Relaxed structures: Pm-3m Sr3SnO(110) on Immm Nb3B4(101)

2 cells of Sr3SnO(110) on 3 of Nb3B4(101), with [1-11] along [1-3-1]; the film is strained by −0.7% and −3.6% in the plane and +1.3% along its normal. The learned potential PET-MAD placed the film on the substrate, for up to three pairs of terminations. DFT then relaxed up to 6 Å on each side of the interface, with the rest of the substrate held and the rest of the film rigid, and the same atoms of each slab alone.

The interface (48 B, 36 Nb, 8 O, 8 Sn and 24 Sr atoms), relaxed in r2SCAN+rVV10:
124
Lattice="4.9473 7.2079 0 -4.9473 7.2079 0 0 0 40.32" pbc="T T F"
B -3.297 8.333 6.732
B 0.001 8.333 6.732
B 3.3 8.333 6.732
Nb -0.003 2.786 7.063
Nb -1.653 9.994 7.063
Nb 1.646 9.994 7.063
B -1.651 4.507 7.496
B 1.647 4.507 7.496
B -0.002 11.714 7.496
Nb -1.65 7.087 7.793
Nb 1.649 7.087 7.793
Nb -0.001 14.295 7.793
B -3.3 8.768 8.379
B -0.001 8.768 8.379
B 3.297 8.768 8.379
B -1.65 3.301 8.764
B 1.649 3.3 8.764
B -0.001 10.508 8.764
Nb -3.298 4.977 9.063
Nb 0 4.977 9.063
Nb 3.298 4.977 9.063
B -3.298 7.439 9.603
B 0 7.439 9.603
B 3.298 7.439 9.603
Nb 0 2.042 10.043
Nb -1.649 9.25 10.043
Nb 1.649 9.25 10.043
B -1.65 3.883 10.474
B 1.648 3.883 10.474
B -0.001 11.091 10.474
Nb -1.649 6.397 10.993
Nb 1.649 6.397 10.993
Nb 0 13.604 10.993
B -3.299 8.037 11.373
B -0.001 8.037 11.373
B 3.297 8.037 11.373
B -1.649 2.594 11.776
B 1.649 2.594 11.776
B 0 9.802 11.776
Nb 0 4.252 12.137
Nb -1.649 11.46 12.137
Nb 1.649 11.46 12.137
B -3.298 6.758 12.696
B 0 6.758 12.696
B 3.298 6.758 12.696
Nb 0.005 1.369 13.105
Nb -1.655 8.577 13.105
Nb 1.649 8.576 13.101
B -1.642 3.178 13.512
B 1.649 3.177 13.521
B -0.008 10.386 13.512
Nb -1.644 5.686 14.046
Nb -0.006 12.894 14.046
Nb 1.649 5.678 14.058
B -3.299 7.342 14.428
B 0 7.341 14.419
B 3.297 7.341 14.419
B -0.008 9.104 14.827
B 3.305 9.104 14.827
B -3.299 9.096 14.851
Nb 1.649 10.764 15.218
Nb 0.013 3.555 15.254
Nb -1.662 10.763 15.254
B -3.299 6.059 15.736
B 0.026 6.054 15.747
B 3.271 6.053 15.746
Nb -0.001 0.662 16.183
Nb -1.649 7.87 16.183
Nb 1.649 7.888 16.157
B -1.648 2.48 16.598
B -0.002 9.688 16.599
B 1.649 2.481 16.656
Nb -1.64 4.962 17.032
Nb -0.01 12.17 17.032
Nb 1.649 4.999 17.247
B -3.299 6.649 17.421
B 0.044 6.709 17.376
B 3.253 6.709 17.375
B 0.029 8.394 17.842
B 3.268 8.394 17.842
B -3.299 8.333 17.915
Nb -0.01 2.745 18.313
Nb -1.64 9.953 18.314
Nb 1.649 10.088 18.253
Sr -1.276 6.125 19.592
Sr -0.382 13.335 19.593
Sr 1.644 7.725 20.334
Sn 1.645 4.236 20.464
Sn 1.642 11.172 21.014
Sr -3.304 8.195 21.202
O -0.876 7.659 21.339
O 4.162 7.659 21.34
Sr -1.034 2.322 22.802
Sr -0.628 9.529 22.802
Sr -0.709 6.001 23.013
Sr 3.993 6 23.012
O -0.828 4.11 24.749
Sn -3.305 7.757 24.737
O -0.836 11.317 24.749
Sr 1.642 4 24.82
Sn 1.642 7.72 24.829
Sr 1.642 11.373 24.782
Sr -0.832 2.294 26.596
Sr -0.832 5.898 26.596
Sr -0.832 9.502 26.596
Sr -0.832 13.106 26.596
Sn 1.642 4.146 28.43
Sr -3.307 7.653 28.422
O -0.833 7.709 28.416
Sr 1.641 7.653 28.422
O 4.114 7.709 28.416
Sn 1.642 11.354 28.43
Sr -0.833 2.416 30.134
Sr -0.832 9.624 30.134
Sr -0.832 5.96 30.442
Sr -0.832 13.168 30.442
Sn -3.305 7.758 31.976
Sn 1.642 7.758 31.976
O -0.834 3.839 32.163
O -0.834 11.047 32.163
Sr 1.639 4.27 32.337
Sr 1.639 11.478 32.337
Sr -0.834 1.819 33.571
Sr -0.834 9.027 33.571

The slab of Immm Nb3B4(101) alone (48 B and 36 Nb atoms), relaxed in r2SCAN+rVV10:
84
Lattice="4.9473 7.2079 0 -4.9473 7.2079 0 0 0 25.6" pbc="T T F"
B -3.297 8.333 7.061
B 0.001 8.333 7.061
B 3.3 8.333 7.061
Nb -0.003 2.786 7.392
Nb -1.653 9.994 7.392
Nb 1.646 9.994 7.392
B -1.651 4.507 7.824
B 1.647 4.507 7.824
B -0.002 11.714 7.824
Nb -1.65 7.087 8.122
Nb 1.649 7.087 8.122
Nb -0.001 14.295 8.122
B -3.3 8.768 8.708
B -0.001 8.768 8.708
B 3.297 8.768 8.708
B -1.65 3.301 9.093
B 1.649 3.3 9.093
B -0.001 10.508 9.093
Nb -3.298 4.977 9.391
Nb 0 4.977 9.391
Nb 3.298 4.977 9.391
B -3.298 7.439 9.932
B 0 7.439 9.932
B 3.298 7.439 9.932
Nb 0 2.042 10.371
Nb -1.649 9.25 10.371
Nb 1.649 9.25 10.371
B -1.65 3.883 10.803
B 1.648 3.883 10.803
B -0.001 11.091 10.803
Nb -1.649 6.397 11.322
Nb 1.649 6.397 11.322
Nb 0 13.604 11.322
B -3.299 8.037 11.701
B -0.001 8.037 11.701
B 3.297 8.037 11.701
B -1.649 2.594 12.105
B 1.649 2.594 12.105
B 0 9.802 12.105
Nb 0 4.252 12.465
Nb -1.649 11.46 12.465
Nb 1.649 11.46 12.465
B -3.298 6.758 13.025
B 0 6.758 13.025
B 3.298 6.758 13.025
Nb 0 1.369 13.425
Nb -1.65 8.577 13.425
Nb 1.649 8.577 13.425
B -1.649 3.176 13.839
B 1.649 3.176 13.839
B 0 10.383 13.839
Nb -1.649 5.681 14.4
Nb 1.649 5.681 14.4
Nb 0 12.888 14.4
B -3.298 7.338 14.75
B 0 7.338 14.75
B 3.298 7.338 14.75
B -3.299 9.107 15.153
B 0 9.107 15.153
B 3.298 9.107 15.153
Nb 0 3.559 15.557
Nb -1.649 10.767 15.557
Nb 1.649 10.767 15.557
B -3.299 6.053 16.091
B 0 6.052 16.091
B 3.298 6.053 16.091
Nb 0 0.649 16.494
Nb -1.649 7.856 16.494
Nb 1.649 7.856 16.494
B -1.649 2.498 16.898
B 1.649 2.498 16.898
B 0 9.706 16.898
Nb -1.649 5.006 17.484
Nb 1.649 5.006 17.484
Nb 0 12.214 17.484
B -3.298 6.694 17.753
B 0 6.694 17.753
B 3.298 6.694 17.753
B -3.299 8.406 18.138
B 0 8.406 18.138
B 3.298 8.406 18.138
Nb 0 2.74 18.526
Nb -1.649 9.947 18.526
Nb 1.649 9.947 18.526

The strained slab of Pm-3m Sr3SnO(110) alone (8 O, 8 Sn and 24 Sr atoms), relaxed in r2SCAN+rVV10:
40
Lattice="4.9473 7.2079 0 -4.9473 7.2079 0 0 0 28" pbc="T T F"
Sr -0.833 5.471 7.025
Sr -0.834 12.68 7.025
Sr -3.307 7.936 8.291
Sr 1.64 7.937 8.291
O -0.834 7.483 8.449
O 4.113 7.484 8.45
Sn 1.64 4.217 8.662
Sn 1.64 11.425 8.662
Sr -0.833 2.396 10.19
Sr -0.833 9.604 10.191
Sr -0.834 6.063 10.442
Sr 4.114 6.064 10.442
O -0.833 4.149 12.184
Sr 1.641 4.133 12.169
Sn -3.306 7.814 12.158
Sn 1.64 7.814 12.158
Sr 1.641 11.34 12.169
O -0.833 11.357 12.184
Sr -0.833 2.351 13.998
Sr -0.833 5.955 13.998
Sr -0.833 9.559 13.998
Sr -0.833 13.163 13.998
Sn 1.641 4.203 15.832
Sr -3.308 7.71 15.824
Sr 1.64 7.71 15.824
O -0.834 7.766 15.818
O 4.113 7.766 15.818
Sn 1.641 11.411 15.832
Sr -0.833 2.473 17.536
Sr -0.833 9.681 17.536
Sr -0.832 6.017 17.844
Sr 4.115 6.017 17.844
Sn -3.306 7.815 19.378
Sn 1.642 7.815 19.378
O -0.834 3.896 19.564
O -0.834 11.104 19.564
Sr 1.638 4.327 19.738
Sr 1.638 11.535 19.738
Sr -0.834 1.876 20.972
Sr -0.834 9.084 20.972

The interface (48 B, 36 Nb, 8 O, 8 Sn and 24 Sr atoms), relaxed in r2SCAN+rVV10:
124
Lattice="4.9473 7.2079 0 -4.9473 7.2079 0 0 0 40.32" pbc="T T F"
B -1.647 3.39 6.687
B 1.651 3.39 6.687
B 0.002 10.598 6.687
Nb -3.297 4.859 6.911
Nb 0.001 4.859 6.911
Nb 3.299 4.859 6.911
B -3.298 7.45 7.573
B 0 7.45 7.573
B 3.298 7.45 7.573
Nb -0.001 2.048 7.819
Nb -1.65 9.256 7.819
Nb 1.648 9.256 7.819
B -1.65 3.909 8.322
B 1.648 3.909 8.322
B -0.001 11.116 8.322
Nb -1.65 6.392 8.779
Nb 1.648 6.392 8.779
Nb -0.001 13.6 8.779
B -3.299 8.052 9.209
B -0.001 8.052 9.209
B 3.297 8.052 9.209
B -1.65 2.592 9.588
B 1.649 2.592 9.588
B -0.001 9.8 9.588
Nb -0.001 4.257 9.954
Nb -1.65 11.464 9.954
Nb 1.649 11.464 9.954
B -3.299 6.762 10.533
B 0 6.762 10.533
B 3.298 6.762 10.533
Nb 0.001 1.365 10.928
Nb -1.649 8.572 10.928
Nb 1.65 8.572 10.928
B -1.65 3.182 11.334
B 1.648 3.182 11.334
B -0.001 10.389 11.334
Nb -1.649 5.694 11.889
Nb 1.649 5.694 11.889
Nb 0 12.902 11.889
B -3.298 7.354 12.26
B 0 7.354 12.26
B 3.298 7.354 12.26
B -3.298 9.116 12.653
B 0 9.116 12.653
B 3.298 9.116 12.653
Nb -0.002 3.565 13.031
Nb -1.649 10.775 13.022
Nb 1.65 10.773 13.031
B -3.295 6.074 13.59
B -0.004 6.074 13.591
B 3.298 6.077 13.588
Nb -0.001 0.691 13.984
Nb -1.649 7.897 13.988
Nb 1.65 7.899 13.984
B -1.649 2.497 14.401
B 1.647 2.498 14.378
B 0.001 9.706 14.377
Nb -1.649 4.997 14.97
Nb 1.643 5.005 14.959
Nb 0.006 12.213 14.959
B -3.285 6.663 15.328
B -0.013 6.662 15.328
B 3.298 6.668 15.318
B -3.292 8.429 15.687
B -0.006 8.429 15.686
B 3.298 8.435 15.737
Nb -1.649 10.103 16.121
Nb 0.005 2.874 16.162
Nb 1.643 10.082 16.162
B -3.291 5.326 16.647
B -0.007 5.326 16.648
B 3.298 5.333 16.613
Nb 1.639 7.169 16.998
Nb 0.01 14.376 16.998
Nb -1.649 7.201 17.062
B -3.269 9.045 17.297
B -0.03 9.044 17.296
B 3.298 9.032 17.414
Nb -1.65 4.375 18.133
Nb 1.7 4.432 18.107
Nb -0.05 11.641 18.107
B 3.299 5.977 18.21
B -3.3 5.915 18.269
B 0.001 5.915 18.27
Sr 0.595 1.606 19.72
Sr 1.037 8.811 19.722
Sr -1.659 6.726 20.768
Sn -1.658 10.511 20.864
Sr 3.29 6.636 20.951
Sn -1.659 3.353 21.261
O -4.151 7.059 21.43
O 0.834 7.059 21.431
Sr 0.805 5.103 22.802
Sr 0.825 12.311 22.803
Sr 0.857 1.435 23.144
Sr 0.773 8.643 23.144
Sr -1.658 3.421 24.786
Sr -1.658 10.663 24.843
O 0.827 3.385 24.879
Sn 3.289 6.945 24.904
Sn -1.659 6.966 24.923
O 0.803 10.594 24.879
Sr 0.815 1.603 26.691
Sr 0.815 5.207 26.691
Sr 0.815 8.81 26.691
Sr 0.815 12.414 26.691
Sn -1.658 3.355 28.524
O -4.134 7 28.51
O 0.814 7 28.51
Sr -1.659 7.055 28.517
Sr 3.288 7.055 28.517
Sn -1.658 10.562 28.524
Sr 0.815 5.084 30.228
Sr 0.815 12.292 30.228
Sr 0.816 1.541 30.536
Sr 0.816 8.749 30.536
Sn -1.658 6.95 32.07
Sn 3.289 6.95 32.07
O 0.814 3.661 32.257
O 0.813 10.869 32.257
Sr -1.661 3.23 32.431
Sr -1.661 10.438 32.431
Sr 0.814 5.682 33.665
Sr 0.814 12.89 33.665

The slab of Immm Nb3B4(101) alone (48 B and 36 Nb atoms), relaxed in r2SCAN+rVV10:
84
Lattice="4.9473 7.2079 0 -4.9473 7.2079 0 0 0 25.6" pbc="T T F"
B -1.647 3.39 7.032
B 1.651 3.39 7.032
B 0.002 10.598 7.032
Nb -3.297 4.859 7.256
Nb 0.001 4.859 7.256
Nb 3.299 4.859 7.256
B -3.298 7.45 7.918
B 0 7.45 7.918
B 3.298 7.45 7.918
Nb -0.001 2.048 8.164
Nb -1.65 9.256 8.164
Nb 1.648 9.256 8.164
B -1.65 3.909 8.667
B 1.648 3.909 8.667
B -0.001 11.116 8.667
Nb -1.65 6.392 9.124
Nb 1.648 6.392 9.124
Nb -0.001 13.6 9.124
B -3.299 8.052 9.554
B -0.001 8.052 9.554
B 3.297 8.052 9.554
B -1.65 2.592 9.932
B 1.649 2.592 9.932
B -0.001 9.8 9.932
Nb -0.001 4.257 10.298
Nb -1.65 11.464 10.298
Nb 1.649 11.464 10.298
B -3.299 6.762 10.878
B 0 6.762 10.878
B 3.298 6.762 10.878
Nb 0.001 1.365 11.272
Nb -1.649 8.572 11.272
Nb 1.65 8.572 11.272
B -1.65 3.182 11.679
B 1.648 3.182 11.679
B -0.001 10.389 11.679
Nb -1.649 5.694 12.234
Nb 1.649 5.694 12.234
Nb 0 12.902 12.234
B -3.298 7.354 12.604
B 0 7.354 12.604
B 3.298 7.354 12.604
B -3.298 9.116 12.998
B 0 9.116 12.998
B 3.298 9.116 12.998
Nb 0 3.564 13.37
Nb -1.649 10.772 13.37
Nb 1.649 10.772 13.37
B -3.298 6.083 13.933
B 0 6.083 13.933
B 3.298 6.083 13.933
Nb 0 0.689 14.339
Nb -1.649 7.896 14.339
Nb 1.649 7.896 14.339
B -1.649 2.492 14.723
B 1.649 2.492 14.723
B 0 9.7 14.723
Nb -1.649 5.009 15.301
Nb 1.649 5.009 15.301
Nb 0 12.216 15.301
B -3.298 6.672 15.684
B 0 6.672 15.684
B 3.298 6.672 15.684
B -3.298 8.427 16.056
B 0 8.427 16.056
B 3.298 8.427 16.056
Nb 0 2.864 16.478
Nb -1.649 10.072 16.478
Nb 1.649 10.072 16.478
B -3.298 5.341 16.954
B 0 5.341 16.954
B 3.298 5.341 16.954
Nb 0 0.001 17.428
Nb -1.649 7.209 17.428
Nb 1.649 7.209 17.428
B -3.298 9.045 17.683
B 0 9.045 17.683
B 3.298 9.045 17.683
Nb -1.649 4.382 18.332
Nb 1.649 4.382 18.332
Nb 0 11.59 18.332
B -3.298 5.858 18.59
B 0 5.858 18.59
B 3.298 5.858 18.59

The interface (48 B, 36 Nb, 8 O, 8 Sn and 24 Sr atoms), relaxed in r2SCAN+rVV10:
124
Lattice="4.9473 7.2079 0 -4.9473 7.2079 0 0 0 40.32" pbc="T T F"
Nb 0.002 0.024 6.709
Nb -1.647 7.232 6.709
Nb 1.651 7.232 6.709
B -3.297 8.754 7.137
B 0.001 8.754 7.137
B 3.299 8.754 7.137
B -1.649 3.254 7.512
B 1.649 3.254 7.512
B 0 10.462 7.512
Nb -3.298 4.931 7.756
Nb 0.001 4.931 7.756
Nb 3.299 4.931 7.756
B -3.297 7.452 8.37
B 0.001 7.452 8.37
B 3.299 7.451 8.37
Nb 0 2.08 8.769
Nb -1.649 9.288 8.769
Nb 1.649 9.288 8.769
B -1.649 3.9 9.174
B 1.649 3.9 9.174
B 0 11.108 9.174
Nb -1.649 6.373 9.683
Nb 1.649 6.373 9.683
Nb 0 13.581 9.683
B -3.299 8.038 10.111
B -0.001 8.038 10.111
B 3.298 8.038 10.111
B -1.649 2.599 10.506
B 1.649 2.599 10.506
B 0 9.806 10.506
Nb 0 4.254 10.86
Nb -1.649 11.462 10.86
Nb 1.649 11.461 10.86
B -3.298 6.755 11.418
B 0 6.755 11.418
B 3.298 6.755 11.418
Nb 0.001 1.365 11.827
Nb -1.648 8.573 11.827
Nb 1.65 8.573 11.827
B -1.649 3.188 12.225
B 1.649 3.188 12.225
B 0 10.396 12.225
Nb -1.649 5.694 12.785
Nb 1.649 5.694 12.785
Nb 0 12.902 12.785
B -3.298 7.348 13.153
B -0.001 7.351 13.154
B 3.299 7.351 13.154
B -3.299 9.117 13.552
B -0.003 9.116 13.561
B 3.299 9.117 13.562
Nb -0.003 3.56 13.924
Nb -1.648 10.768 13.921
Nb 1.648 10.764 13.938
B -3.299 6.076 14.471
B -0.003 6.083 14.464
B 3.299 6.085 14.463
Nb 0 0.679 14.893
Nb -1.653 7.887 14.893
Nb 1.648 7.889 14.898
B -1.651 2.503 15.326
B 1.645 2.505 15.302
B 0.001 9.711 15.321
Nb -1.65 4.981 15.87
Nb 1.646 4.987 15.851
Nb -0.004 12.189 15.872
B -3.3 6.631 16.225
B -0.006 6.662 16.202
B 3.3 6.67 16.196
B -3.302 8.384 16.561
B 0.006 8.39 16.595
B 3.289 8.393 16.598
Nb 0.019 2.85 17.034
Nb -1.67 10.055 17.017
Nb 1.643 10.05 17.099
B 0.002 5.419 17.424
B 3.287 5.439 17.416
B -3.299 5.359 17.486
Nb -4.917 7.21 17.913
Nb -1.678 7.219 17.895
Nb 1.641 7.077 18.017
B -3.296 8.914 18.184
B 0.009 8.883 18.244
B 3.276 8.875 18.256
Sr -1.169 4.382 19.661
Sr -0.74 11.573 19.694
Sr 1.52 9.297 20.787
Sr 1.499 2.39 20.87
Sn 1.511 5.996 21.116
Sn -3.44 6.255 21.078
O -1.011 2.635 21.413
O -0.925 9.833 21.42
Sr -0.976 7.895 22.799
Sr 3.987 7.899 22.802
Sr -1.031 4.223 23.117
Sr -0.922 11.416 23.135
Sr -3.449 6.235 24.837
Sr 1.498 6.189 24.753
Sn 1.496 2.53 24.902
O -0.982 6.16 24.878
O 3.978 6.16 24.88
Sn 1.5 9.729 24.922
Sr -0.976 4.377 26.683
Sr -0.976 7.98 26.683
Sr 3.972 7.98 26.683
Sr -0.976 11.584 26.683
O -0.977 2.566 28.503
Sr 1.497 2.621 28.509
Sn -3.449 6.128 28.517
Sn 1.498 6.128 28.517
O -0.977 9.774 28.503
Sr 1.497 9.829 28.509
Sr -0.977 7.858 30.221
Sr 3.971 7.858 30.221
Sr -0.976 4.315 30.529
Sr -0.975 11.523 30.529
Sn 1.498 2.516 32.063
Sn 1.498 9.724 32.063
O -0.978 6.435 32.249
O 3.97 6.435 32.249
Sr -3.453 6.004 32.423
Sr 1.495 6.004 32.423
Sr -0.977 8.456 33.657
Sr 3.97 8.456 33.657

The slab of Immm Nb3B4(101) alone (48 B and 36 Nb atoms), relaxed in r2SCAN+rVV10:
84
Lattice="4.9473 7.2079 0 -4.9473 7.2079 0 0 0 25.6" pbc="T T F"
Nb 0.002 0.024 7.058
Nb -1.647 7.232 7.058
Nb 1.651 7.232 7.058
B -3.297 8.754 7.485
B 0.001 8.754 7.485
B 3.299 8.754 7.485
B -1.649 3.254 7.861
B 1.649 3.254 7.861
B 0 10.462 7.861
Nb -3.298 4.931 8.104
Nb 0.001 4.931 8.104
Nb 3.299 4.931 8.104
B -3.297 7.452 8.719
B 0.001 7.452 8.719
B 3.299 7.451 8.719
Nb 0 2.08 9.118
Nb -1.649 9.288 9.118
Nb 1.649 9.288 9.118
B -1.649 3.9 9.522
B 1.649 3.9 9.522
B 0 11.108 9.522
Nb -1.649 6.373 10.032
Nb 1.649 6.373 10.032
Nb 0 13.581 10.032
B -3.299 8.038 10.46
B -0.001 8.038 10.46
B 3.298 8.038 10.46
B -1.649 2.599 10.855
B 1.649 2.599 10.855
B 0 9.806 10.855
Nb 0 4.254 11.208
Nb -1.649 11.462 11.208
Nb 1.649 11.461 11.208
B -3.298 6.755 11.766
B 0 6.755 11.766
B 3.298 6.755 11.766
Nb 0.001 1.365 12.176
Nb -1.648 8.573 12.176
Nb 1.65 8.573 12.176
B -1.649 3.188 12.574
B 1.649 3.188 12.574
B 0 10.396 12.574
Nb -1.649 5.694 13.133
Nb 1.649 5.694 13.133
Nb 0 12.902 13.133
B -3.298 7.351 13.498
B 0 7.351 13.498
B 3.299 7.351 13.498
B -3.298 9.12 13.904
B 0.001 9.12 13.904
B 3.299 9.12 13.904
Nb 0 3.549 14.291
Nb -1.649 10.756 14.291
Nb 1.649 10.756 14.291
B -3.298 6.072 14.811
B 0 6.072 14.811
B 3.298 6.072 14.811
Nb 0 0.684 15.242
Nb -1.649 7.892 15.242
Nb 1.649 7.892 15.242
B -1.649 2.515 15.696
B 1.649 2.515 15.696
B 0 9.723 15.696
Nb -1.649 4.974 16.203
Nb 1.649 4.974 16.203
Nb 0 12.182 16.203
B -3.298 6.649 16.523
B 0 6.649 16.523
B 3.299 6.649 16.523
B -3.298 8.404 16.907
B 0 8.404 16.907
B 3.299 8.404 16.907
Nb 0 2.884 17.505
Nb -1.649 10.092 17.505
Nb 1.649 10.092 17.505
B -3.298 5.43 17.791
B 0 5.43 17.791
B 3.298 5.43 17.791
Nb -1.649 7.166 18.208
Nb 1.649 7.166 18.208
Nb 0 14.374 18.208
B -3.298 8.834 18.549
B 0 8.834 18.549
B 3.299 8.834 18.549
